Relaxed structures: amorphous SiO2/HfO2 with an oxide layer of 75% Ce and 25% Y

Each slab has the added oxide between SiO2 below and HfO2 above. Learned potentials melted, quenched and relaxed it. DFT then relaxed only its middle, for up to 12 steps.

A slab (Ce6Hf24O111Si24Y2), relaxed in r2SCAN:
167
Lattice="10.5 0 0 0 10.5 0 0 0 29" pbc="T T F"
O 8.543 4.627 5.139
O 1.223 1.496 5.17
O 0.797 4.043 5.163
O 10.306 6.548 5.161
O 5.775 4.204 5.4
O 3.434 2.932 5.455
O 0.224 9.252 5.499
Si 10.056 5 5.643
Si 1.808 2.898 5.779
Si 1.114 0.074 5.951
Si 7.151 4.893 5.963
O 6.842 6.506 5.995
O 2.092 7.518 5.991
Si 0.482 7.724 6.043
O 2.669 10.062 6.005
O 4.549 8.046 6.301
Si 4.738 3.371 6.357
Si 3.081 8.616 6.639
Si 5.918 7.465 6.932
O 5.706 2.26 7.127
O 0.391 0.531 7.32
O 10.038 4.964 7.275
O 1.788 3.089 7.417
O 7.397 4.171 7.41
O 6.677 8.809 7.414
O 8.363 1.619 7.505
O 4.088 4.281 7.553
O 0.072 7.45 7.619
Si 7.131 2.637 7.894
Si 9.507 0.617 8.127
O 5.611 6.534 8.225
O 2.691 8.867 8.204
O 8.942 9.605 8.232
Si 2.647 4.184 8.289
O 1.87 5.605 8.278
Si 0.286 5.98 8.299
Si 7.537 9.067 8.76
O 6.686 10.314 9.393
O 2.22 0.694 9.51
O 4.609 1.558 9.521
O 6.889 2.44 9.488
O 9.767 1.278 9.61
Si 2.557 9.596 9.605
O 2.782 3.411 9.694
O 10.202 5.972 9.766
Ce 5.648 5.273 10.01
O 7.871 8.125 10.034
Si 6.056 1.119 10.085
Si 3.157 1.882 10.077
O 7.715 5.028 10.071
O 3.972 9.385 10.369
O 1.383 8.918 10.492
O 9.886 3.723 10.843
Si 9.171 5.198 10.757
O 3.712 5.681 10.788
Si 9.705 2.111 10.998
O 6.171 6.998 11.497
O 5.862 0.657 11.629
Si 7.733 7.549 11.577
O 3.107 1.892 11.7
O 8.267 1.874 11.744
O 0.41 1.543 11.932
O 5.854 3.467 11.866
O 8.875 6.43 11.853
Ce 5.175 9.118 12.024
Si 1.597 8.742 12.094
Si 2.933 5.912 12.193
O 2.78 7.577 12.286
Si 7.266 2.92 12.516
O 1.511 5.183 12.466
Si 1.859 1.311 12.614
O 2.194 10.196 12.679
O 8.199 4.202 12.848
O 7.563 8.619 12.827
O 0.334 8.404 12.951
O 3.888 5.252 13.387
O 2.039 2.267 13.901
Ce 4.62 2.854 13.944
O 6.699 2.375 13.95
O 4.516 8.57 13.981
O 4.385 0.77 14.398
Ce 1.361 4.415 14.518
Ce 7.867 5.233 14.7
O 9.102 7.017 14.854
O 1.987 6.394 15.048
O 6.476 6.889 14.954
Y 0.63 8.11 15.013
Hf 7.738 8.486 15.032
Si 4.365 9.8 15.074
Y 4.272 6.327 15.307
O 9.732 4.252 15.443
O 5.803 4.398 15.556
O 2.898 9.416 15.718
O 9.431 9.464 15.664
O 5.908 9.622 15.747
O 3.082 3.99 15.774
O 7.679 8.185 17.23
O 7.809 5.529 17.333
O 0.865 8.148 17.346
O 1.01 2.887 17.426
O 4.289 5.601 17.483
O 4.401 8.171 17.498
O 0.861 0.139 17.578
O 4.295 0.201 17.604
O 7.869 0.152 17.641
Ce 9.656 4.12 17.645
Hf 6.055 4.368 17.567
O 1.024 5.43 17.588
Hf 9.617 9.468 17.695
Hf 2.584 9.391 17.767
Hf 6.069 9.485 17.834
Hf 2.669 4.109 17.852
O 7.437 2.963 17.956
O 4.615 3.053 18.029
Hf 0.879 1.544 19.027
Hf 0.848 6.822 19.02
Hf 7.833 6.844 18.958
Hf 4.2 1.46 19.128
Hf 7.989 1.452 19.116
Hf 4.348 6.871 19.081
O 9.547 7.964 19.094
O 9.668 2.633 19.26
O 2.57 7.964 19.257
O 6.161 8.051 19.327
O 2.556 2.686 19.359
O 6.112 5.444 19.43
O 2.584 0.155 19.52
O 9.634 0.154 19.518
O 6.085 0.459 19.495
O 2.683 5.44 19.535
O 9.568 5.501 19.487
O 0.85 1.365 21.189
O 4.356 1.361 21.184
O 7.861 1.362 21.184
O 0.859 6.617 21.198
O 4.365 6.616 21.19
O 7.86 6.615 21.193
O 0.857 4.091 21.387
O 4.36 4.088 21.375
O 7.859 4.087 21.384
O 0.855 9.337 21.39
O 4.356 9.336 21.383
O 7.859 9.334 21.386
Hf 2.61 5.207 21.674
Hf 6.11 5.205 21.672
Hf 9.607 5.207 21.68
Hf 2.606 10.454 21.673
Hf 6.108 10.45 21.667
Hf 9.605 10.454 21.674
Hf 0.856 2.619 22.774
Hf 4.358 2.619 22.766
Hf 7.856 2.614 22.77
Hf 0.857 7.87 22.783
Hf 4.358 7.867 22.776
Hf 7.857 7.867 22.78
O 2.605 1.327 23.14
O 6.108 1.323 23.136
O 9.603 1.323 23.147
O 2.616 6.575 23.148
O 6.109 6.572 23.149
O 2.611 3.767 23.196
O 6.105 3.764 23.197
O 9.605 3.766 23.204
O 9.607 6.574 23.155
O 2.607 9.018 23.204
O 6.107 9.016 23.2
O 9.605 9.018 23.208

A slab (Ce6Hf24O111Si24Y2), relaxed in r2SCAN:
167
Lattice="10.5 0 0 0 10.5 0 0 0 30" pbc="T T F"
O 5.078 5.465 5.52
O 4.267 8.167 5.466
O 4.216 2.88 5.595
O 3.462 0.288 5.709
O 9.48 2.924 5.906
O 1.594 2.156 5.989
O 6.843 3.628 5.959
Si 5.203 6.975 6.145
O 1.657 8.867 6.105
Si 5.261 3.991 6.22
O 6.788 7.422 6.248
Si 3.259 9.254 6.216
O 10.28 0.239 6.342
Si 3.172 1.799 6.266
O 8.656 5.58 6.429
Si 0.085 1.847 6.538
Si 8.335 3.964 6.533
O 9.494 8.159 6.478
Si 0.212 9.227 6.829
Si 8.275 7.118 6.91
O 4.516 6.729 7.585
O 4.916 3.97 7.832
O 3.715 9.208 7.787
O 3.427 1.845 7.877
O 0.013 2.103 8.139
O 8.313 3.641 8.114
O 0.502 9.185 8.447
O 8.092 7.309 8.53
Si 3.869 7.798 8.585
Si 4.4 2.756 8.805
Si 9.313 2.744 9.007
O 2.362 7.375 9.013
O 5.733 1.923 9.2
Si 1.163 8.243 9.618
O 8.34 1.595 9.675
Si 8.779 7.227 10.011
O 10.411 7.327 10.022
O 4.601 8.102 9.993
O 3.633 3.293 10.128
O 9.909 3.606 10.232
Si 6.869 1.827 10.314
O 8.461 5.758 10.589
O 2.076 8.797 10.903
O 6.772 3.221 11.136
O 8.28 8.348 11.073
O 6.389 0.547 11.221
Si 9.423 4.691 11.328
Si 3.709 8.539 11.278
Si 3.236 2.991 11.686
O 3.968 10.071 11.772
O 1.816 2.253 11.883
O 0.267 5.296 11.99
Si 5.109 0.598 12.212
O 4.434 2.04 12.305
O 10.372 9.571 12.292
Si 9.041 8.698 12.495
O 8.642 4.096 12.622
O 4.046 7.652 12.55
Si 7.121 3.488 12.722
O 3.133 4.247 12.714
O 7.414 1.946 13.211
O 9.452 7.26 13.195
Si 0.284 6.266 13.335
O 1.635 7.137 13.338
O 8.022 9.671 13.335
O 6.027 4.378 13.484
Ce 1.626 9.4 13.484
O 5.662 0.195 13.724
Ce 0.997 2.907 13.803
Si 7.309 0.486 13.884
Ce 4.206 5.83 13.884
O 1.83 0.797 14.363
O 9.755 1.818 14.541
O 0.33 5.173 14.543
O 0.515 8.761 15.15
O 7.538 0.831 15.474
O 7.713 3.443 15.56
O 3.178 5.584 15.566
Si 8.63 2.123 15.662
O 5.786 6.51 15.681
O 8.413 8.312 15.824
O 1.48 3.016 15.885
Ce 4.863 0.95 16.063
Si 9.962 8.325 16.306
Y 1.286 5.08 16.595
O 5.557 9.608 16.637
O 3.099 10.451 16.637
Y 1.028 0.956 16.729
Ce 6.41 4.668 16.7
O 4.713 2.925 16.808
Hf 6.745 7.982 16.807
O 9.436 2.192 17.03
O 10.33 6.854 16.981
O 10.138 9.631 17.277
O 7.61 6.269 17.557
O 10.448 4.464 18.515
O 5.202 7.711 18.522
O 5.106 1.052 18.574
O 2.497 1.407 18.614
O 2.653 4.628 18.632
O 7.599 8.639 18.578
O 7.784 4.112 18.651
O 5.202 4.668 18.703
Ce 3.878 9.646 18.681
Hf 9.281 6.149 18.818
O 2.513 7.789 18.802
O 0.011 1.028 18.855
O 7.922 1.022 18.921
Hf 4.018 2.818 18.922
Hf 9.224 2.682 19.079
Hf 3.949 6.253 19.248
Hf 9.26 9.867 19.171
O 9.98 7.962 19.275
Hf 6.511 0.964 20.297
Hf 1.403 1.068 20.337
Hf 1.341 4.47 20.29
Hf 6.623 4.501 20.314
Hf 6.598 8.031 20.265
O 5.451 2.768 20.389
Hf 1.182 7.971 20.374
O 5.429 9.694 20.356
O 0.2 2.819 20.548
O 0.22 6.095 20.488
O 7.971 6.246 20.502
O 5.426 6.284 20.641
O 0.245 9.829 20.626
O 2.731 9.839 20.63
O 2.804 2.835 20.719
O 7.981 2.807 20.802
O 2.721 6.208 20.823
O 7.941 9.732 20.83
O 1.603 1.022 22.421
O 6.852 1.019 22.422
O 1.603 4.52 22.423
O 6.85 4.521 22.423
O 1.602 8.021 22.42
O 6.853 8.017 22.42
O 4.13 1.022 22.622
O 9.382 1.018 22.621
O 4.13 4.524 22.621
O 9.38 4.516 22.622
O 4.131 8.022 22.619
O 9.381 8.019 22.619
Hf 3.02 2.772 22.906
Hf 8.269 2.767 22.907
Hf 3.019 6.273 22.906
Hf 8.27 6.268 22.905
Hf 3.02 9.771 22.906
Hf 8.271 9.77 22.906
Hf 0.358 1.017 24.009
Hf 5.605 1.02 24.008
Hf 0.356 4.516 24.008
Hf 5.605 4.521 24.009
Hf 0.355 8.017 24.007
Hf 5.608 8.02 24.007
O 1.654 2.769 24.379
O 4.46 2.773 24.434
O 6.9 2.769 24.378
O 9.712 2.766 24.433
O 1.654 6.271 24.38
O 4.463 6.274 24.433
O 6.904 6.272 24.38
O 9.713 6.267 24.431
O 1.654 9.769 24.379
O 4.462 9.77 24.433
O 6.902 9.772 24.377
O 9.712 9.767 24.433

A slab (Ce6Hf24O111Si24Y2), relaxed in r2SCAN:
167
Lattice="10.5 0 0 0 10.5 0 0 0 29" pbc="T T F"
O 6.141 0.869 5.014
O 4.824 8.987 5.135
O 6.362 3.542 5.241
O 5.346 5.989 5.192
O 8.602 1.873 5.301
O 3.577 0.885 5.634
Si 7.016 2.098 5.641
Si 4.957 0.007 5.742
O 0.947 1.643 5.775
O 10.083 3.88 5.764
O 9.335 6.486 5.825
Si 5.143 7.518 5.802
O 1.465 5.712 5.868
Si 9.977 2.309 6.11
Si 5.979 4.816 6.17
Si 10.425 5.354 6.32
O 6.708 7.78 6.282
O 1.809 9.721 6.427
Si 2.174 0.802 6.455
Si 7.979 6.825 6.7
O 3.753 7.246 6.665
O 7.331 5.355 6.89
Si 2.366 6.455 7.019
O 6.782 2.084 7.254
O 5.356 10.391 7.34
O 5.014 4.557 7.451
O 1.222 7.476 7.564
O 9.706 1.882 7.656
Si 1.21 9.049 7.774
O 10.347 5.186 7.936
O 8.545 7.534 8.02
O 10.334 9.829 8.05
Si 6.513 0.741 8.111
O 2.41 1.189 8.051
O 2.702 5.34 8.146
O 7.905 10.429 8.129
Si 9.359 0.531 8.491
Si 4.13 4.897 8.767
O 2.012 9.543 9.267
O 3.858 3.527 9.46
Si 10.151 4.667 9.476
O 4.836 6.163 9.507
Si 2.243 0.686 9.571
Si 8.713 7.195 9.625
O 6.077 0.717 9.685
O 8.917 5.586 9.934
O 9.693 3.205 10.024
O 9.195 0.721 10.069
O 7.205 7.332 10.187
O 1.065 4.824 10.251
O 9.933 7.944 10.339
O 5.109 8.767 10.325
O 3.497 1.272 10.391
O 1.056 1.321 10.512
Si 5.635 7.231 10.465
Si 10.033 1.848 10.845
Si 4.096 2.739 10.832
Si 5.809 10.153 10.914
O 5.555 3.077 11.358
Si 1.71 4.65 11.723
Y 1.108 8.118 11.738
O 3.004 3.538 11.822
O 7.159 9.729 11.75
O 5.46 6.569 11.932
O 2.2 6.184 11.989
O 4.881 0.268 12.053
O 9.58 1.861 12.376
Ce 6.867 4.56 12.401
O 0.867 3.895 12.852
O 8.616 5.7 12.886
O 3.005 8.761 12.992
O 10.477 7.722 13.445
Si 7.324 9.524 13.36
O 7.303 2.561 13.608
Ce 3.875 6.711 13.561
O 7.887 8.045 13.722
Si 8.724 1.754 13.794
Si 9.1 6.937 13.817
Hf 3.984 10.417 13.777
Hf 2.323 2.893 13.936
O 8.369 0.148 13.959
O 5.708 4.901 14
O 4.271 2.068 14.104
O 2.04 0.899 14.225
O 5.964 9.663 14.248
O 2.912 4.854 14.383
O 9.54 2.36 15.041
Hf 5.853 2.71 15.257
O 9.407 6.356 15.319
O 4.805 7.2 15.289
O 2.223 7.045 15.805
O 3.704 10.025 15.754
O 1.901 3.019 15.921
O 7.332 4.057 15.855
O 6.499 1.105 16.187
O 9.045 8.896 16.248
O 4.619 3.988 16.287
Hf 2.695 4.939 16.349
Hf 0.181 7.671 16.323
Hf 2.107 0.881 16.38
Y 6.048 5.753 16.394
Hf 7.272 9.738 16.508
Ce 9.198 3.891 16.717
O 1.356 9.447 16.796
Ce 3.672 8.315 17.014
O 0.793 5.509 17.18
O 6.135 8.231 17.282
O 3.572 1.288 17.614
O 3.945 6.019 17.695
O 7.82 5.943 17.77
O 0.76 1.248 17.915
O 8.167 2.591 18
O 0.042 7.73 18.343
O 7.766 10.07 18.425
O 10.235 4.005 18.973
O 2.787 8.873 18.955
O 5.148 3.626 19.14
Ce 0.982 9.688 19.125
Hf 0.49 5.865 19.187
Ce 7.563 7.375 19.179
O 2.537 3.536 19.299
Hf 7.712 1.316 19.353
Hf 4.073 1.991 19.379
Hf 0.792 2.453 19.538
Hf 4.114 5.209 19.549
O 5.795 1.042 19.974
O 9.606 1.052 20.033
O 2.282 6.094 20.012
O 5.775 6.31 19.957
O 2.266 0.976 20.06
O 9.259 6.321 20.07
O 0.6 2.364 21.659
O 4.094 2.367 21.657
O 7.602 2.364 21.656
O 0.599 7.613 21.654
O 4.094 7.616 21.654
O 7.602 7.614 21.652
O 0.605 5.086 21.85
O 4.101 5.09 21.849
O 7.604 5.088 21.844
O 0.603 10.337 21.849
O 4.102 10.341 21.848
O 7.603 10.339 21.85
Hf 2.352 0.958 22.142
Hf 5.853 0.956 22.14
Hf 9.354 0.956 22.142
Hf 2.352 6.207 22.14
Hf 5.854 6.206 22.135
Hf 9.354 6.205 22.137
Hf 0.603 3.62 23.243
Hf 4.102 3.623 23.24
Hf 7.604 3.622 23.237
Hf 0.602 8.869 23.239
Hf 4.101 8.873 23.238
Hf 7.603 8.868 23.237
O 2.351 2.331 23.614
O 5.851 2.331 23.608
O 9.353 2.328 23.612
O 2.35 7.58 23.61
O 5.852 7.58 23.603
O 9.352 7.577 23.606
O 2.355 4.773 23.67
O 5.855 4.772 23.664
O 9.351 4.771 23.666
O 2.353 10.022 23.668
O 5.852 10.02 23.667
O 9.353 10.019 23.668

A slab (Ce6Hf24O111Si24Y2), relaxed in r2SCAN:
167
Lattice="10.5 0 0 0 10.5 0 0 0 29" pbc="T T F"
O 1.266 4.502 5.022
O 0.423 7.21 5.131
O 9.204 5.132 5.199
O 2.024 1.841 5.348
O 6.231 4.824 5.387
O 1.295 9.807 5.415
O 7.524 7.031 5.456
O 6.347 9.361 5.537
Si 0.225 5.643 5.587
O 9.134 9.117 5.57
O 3.734 3.728 5.731
Si 7.704 5.474 5.794
Si 2.143 3.384 5.851
Si 0.193 8.676 5.856
O 3.873 10.435 5.939
Si 7.675 8.526 6.017
Si 2.305 0.413 6.081
Si 4.957 4.532 6.416
Si 5.14 9.681 6.612
O 4.251 5.845 7.054
O 0.579 5.734 7.181
O 7.866 5.01 7.342
O 1.551 3.405 7.393
O 4.654 8.32 7.352
O 0.396 8.59 7.447
O 5.615 3.677 7.632
O 7.579 8.41 7.643
O 2.048 0.667 7.665
O 5.914 10.472 7.814
O 7.849 2.363 8.082
Si 4.088 7.032 8.141
Si 7.139 3.821 8.162
Si 1.022 4.642 8.305
O 2.556 7.418 8.492
Si 7.001 9.549 8.637
O 10.28 1.285 8.71
Si 1.189 8.236 8.795
Si 1.235 0.686 9.024
Si 8.752 1.492 9.139
O 10.205 4.26 9.139
O 8.166 10.494 9.189
O 2.123 5.087 9.405
O 4.798 6.713 9.548
O 1.286 9.655 9.584
O 7.062 4.128 9.791
O 0.603 7.214 9.934
O 6.229 9.001 9.93
O 2.01 1.643 10.043
O 4.399 0.43 10.529
Si 1.563 6.049 10.601
O 8.704 2.08 10.679
Y 9.148 4.61 10.916
Si 3.276 1.528 11.03
O 3.992 2.995 10.997
Si 4.396 6.973 11.096
Si 5.34 9.728 11.062
O 8.203 6.643 11.287
O 2.893 6.517 11.4
O 4.458 8.496 11.636
Ce 5.848 3.532 11.748
O 0.639 5.337 11.695
O 5.478 6.079 11.938
O 6.35 10.273 12.19
Si 9.144 1.777 12.302
O 2.668 1.014 12.431
Si 7.114 6.344 12.397
O 9.71 0.302 12.597
O 9.93 3.136 12.641
O 7.352 4.745 12.77
O 7.652 1.861 13.01
O 5.196 1.978 13.154
Si 6.372 0.905 13.374
O 7.046 7.489 13.534
Ce 9.205 8.779 13.605
O 9.894 6.987 13.821
Ce 0.732 5.032 13.96
Ce 2.268 0.764 14.446
O 2.282 3.447 14.514
O 2.051 6.734 14.46
O 6.414 0.043 14.724
O 0.85 9.317 14.65
O 3.275 9.138 14.997
Si 1.974 8.153 15.195
Ce 5.495 7.694 15.293
O 4.713 4.138 15.546
O 10.17 4.385 15.589
O 3.717 1.684 15.741
O 8.909 9.635 15.657
O 0.479 1.234 15.787
Si 3.324 3.333 15.767
O 7.519 2.253 16.141
O 6.756 6.11 16.253
O 3.997 7.1 16.546
Hf 7.269 0.235 16.555
Hf 6.412 4.049 16.679
O 1.165 8.04 16.658
O 6.687 8.618 16.73
Hf 0.137 9.962 16.728
Ce 9.754 2.854 16.943
O 2.634 3.377 17.24
O 8.23 4.169 17.741
O 1.905 0.19 17.807
O 9.059 0.603 17.773
O 5.719 0.285 17.881
O 5.518 2.965 18.047
Y 3.789 1.583 18.055
O 1.987 5.702 18.141
O 9.103 6.554 18.19
Hf 7.11 7.057 18.197
O 5.558 5.473 18.285
Hf 3.787 6.772 18.493
Hf 0.509 7.054 18.468
O 10.456 9.035 18.744
O 0.084 3.531 19.018
O 5.252 8.004 19.073
O 7.638 8.853 19.189
O 2.318 8.024 19.261
Hf 1.937 4.299 19.597
Hf 5.765 9.835 19.648
Hf 1.873 9.913 19.64
Hf 8.801 4.689 19.665
Hf 8.976 10.258 19.692
O 3.524 3.048 19.796
Hf 5.41 4.079 19.778
O 3.789 0.187 19.949
O 7.286 3.497 20.094
O 7.356 6.104 20.109
O 0.286 0.593 20.232
O 7.254 0.645 20.229
O 3.725 5.597 20.166
O 0.297 5.882 20.166
O 5.513 4.642 21.816
O 9.009 4.645 21.813
O 2.01 4.65 21.813
O 2.005 9.896 21.813
O 5.511 9.893 21.818
O 9.001 9.896 21.816
O 2.01 1.92 22.015
O 5.51 1.917 22.021
O 9.008 1.921 22.017
O 2.008 7.173 21.999
O 5.507 7.167 22.006
O 9.005 7.17 22.003
Hf 0.257 0.806 22.302
Hf 3.758 0.806 22.309
Hf 7.259 0.803 22.31
Hf 0.256 6.055 22.291
Hf 3.756 6.053 22.297
Hf 7.257 6.051 22.297
Hf 2.01 3.392 23.399
Hf 5.512 3.388 23.403
Hf 9.012 3.391 23.401
Hf 2.006 8.636 23.392
Hf 5.508 8.634 23.397
Hf 9.006 8.635 23.395
O 0.261 2.24 23.83
O 3.759 2.24 23.835
O 7.261 2.238 23.838
O 0.259 4.681 23.764
O 3.757 4.679 23.768
O 7.262 4.679 23.771
O 0.258 7.485 23.819
O 3.754 7.484 23.823
O 7.257 7.482 23.823
O 0.253 9.925 23.767
O 3.753 9.924 23.771
O 7.255 9.923 23.776

A slab (Ce6Hf24O111Si24Y2), relaxed in r2SCAN:
167
Lattice="10.5 0 0 0 10.5 0 0 0 29" pbc="T T F"
O 4.432 2.27 5.026
O 1.666 3.479 5.143
O 6.175 0.134 5.311
O 7.003 2.709 5.443
O 9.395 3.806 5.37
O 8.606 9.774 5.694
Si 5.783 1.675 5.753
Si 3.135 2.977 5.759
O 7.207 5.324 5.986
O 6.801 7.912 5.968
O 0.163 8.031 6.017
Si 0.353 3.848 6.094
Si 7.929 3.869 6.096
Si 7.053 9.508 6.137
O 0.58 0.2 6.251
O 3.737 4.37 6.324
Si 10.016 9.482 6.434
O 2.503 6.864 6.47
O 0.433 5.36 6.711
O 2.725 1.775 6.764
Si 6.63 6.561 6.873
Si 0.928 6.899 6.924
Si 3.577 5.791 7.07
O 0.365 2.667 7.241
O 5.041 6.431 7.161
Si 1.262 1.297 7.254
O 5.627 1.62 7.387
O 8.175 3.65 7.683
O 6.676 9.743 7.71
O 9.646 9.429 8.002
O 7.392 6.573 8.317
Si 6.426 0.661 8.445
O 2.892 5.455 8.501
O 0.65 7.372 8.479
O 1.536 0.612 8.682
O 7.923 1.244 8.708
Si 8.107 2.835 9.114
Si 10.164 8.444 9.181
O 0.688 5.02 9.837
Si 7.392 7.267 9.778
O 5.692 0.423 9.853
Si 2.243 5.376 9.924
O 9.407 3.229 9.994
O 8.938 7.761 10.018
O 6.365 8.464 10.038
Si 1.341 0.158 10.23
O 6.878 3.057 10.204
O 0.529 9.24 10.25
O 2.508 6.767 10.718
O 2.922 4.192 10.838
Si 10.193 4.316 10.908
O 6.986 6.182 10.892
Si 6.259 9.829 10.936
O 2.805 10.291 10.872
O 0.533 1.175 11.112
O 7.664 10.155 11.598
O 9.369 5.452 11.675
Si 6.735 2.934 11.847
O 5.076 9.577 12.036
O 0.643 3.73 12.131
Si 6.145 5.873 12.246
O 4.706 6.59 12.185
Si 3.126 6.797 12.209
Si 3.502 9.765 12.21
Si 2.229 4.038 12.298
O 5.96 4.28 12.34
Y 9.387 0.694 12.399
O 8.242 2.799 12.502
O 5.855 1.803 12.611
O 2.848 8.328 12.745
O 2.449 5.522 13.011
Ce 9.197 7.171 12.955
O 10.194 9.236 12.985
O 2.847 2.839 13.149
O 3.195 0.255 13.487
O 6.955 6.394 13.521
O 0.802 1.149 14.06
Si 2.329 1.595 14.061
O 0.594 7.146 14.195
O 8.441 0.91 14.566
Ce 1.1 9.266 14.588
O 9.165 5.417 14.725
O 8.425 8.119 14.688
Ce 5.346 1.666 14.754
Ce 8.65 3.131 14.755
O 3.107 1.829 15.467
O 6.623 3.33 15.653
O 2.585 4.625 15.722
Ce 0.777 5.583 15.668
Hf 8.019 9.761 15.734
O 6.15 0.219 15.756
Y 7.401 6.41 15.756
O 2.623 8.573 15.844
O 10.272 3.401 15.944
O 10.082 9.474 16.248
O 6.531 8.302 16.296
Ce 2.938 3.357 17.408
O 8.176 4.654 17.51
O 4.928 2.024 17.602
O 4.847 4.596 17.588
O 1.073 7.171 17.649
O 8.59 7.176 17.643
O 8.225 2.063 17.728
O 1.008 4.634 17.741
O 1.024 2.044 17.802
O 4.645 7.229 17.835
Hf 2.894 8.348 17.781
O 8.043 9.749 17.811
Hf 6.499 3.42 17.905
Hf 9.895 3.342 18.055
Hf 10.012 8.659 18.129
Hf 6.128 8.7 18.203
O 4.316 9.764 18.261
O 1.506 9.653 18.418
Hf 8.143 0.746 19.301
Hf 4.794 0.938 19.294
Hf 4.67 5.833 19.275
Hf 1.192 5.931 19.341
Hf 8.25 5.983 19.262
Hf 1.063 0.839 19.351
O 2.942 4.767 19.363
O 6.507 4.845 19.446
O 9.837 10.136 19.517
O 9.873 4.795 19.552
O 6.409 10.196 19.608
O 2.945 1.76 19.695
O 6.455 2.21 19.715
O 2.843 7.327 19.725
O 6.521 7.384 19.704
O 9.882 2.127 19.784
O 9.989 7.358 19.804
O 1.185 0.947 21.43
O 8.193 0.947 21.431
O 4.686 0.951 21.43
O 1.184 6.197 21.431
O 4.683 6.2 21.429
O 8.192 6.199 21.431
O 1.184 3.476 21.626
O 4.681 3.478 21.623
O 8.182 3.476 21.628
O 1.181 8.725 21.63
O 4.681 8.727 21.627
O 8.178 8.725 21.629
Hf 2.932 2.364 21.914
Hf 6.431 2.366 21.915
Hf 9.933 2.362 21.914
Hf 2.93 7.615 21.916
Hf 6.429 7.614 21.917
Hf 9.93 7.612 21.917
Hf 1.184 4.949 23.015
Hf 4.682 4.95 23.014
Hf 8.185 4.949 23.015
Hf 1.182 10.2 23.016
Hf 4.681 10.2 23.015
Hf 8.182 10.199 23.016
O 2.931 0.995 23.387
O 6.434 0.994 23.385
O 9.934 0.993 23.388
O 2.934 3.803 23.44
O 6.43 3.804 23.439
O 9.933 3.803 23.438
O 2.932 6.245 23.388
O 6.433 6.243 23.386
O 9.934 6.244 23.39
O 2.932 9.055 23.441
O 6.427 9.053 23.443
O 9.929 9.053 23.44
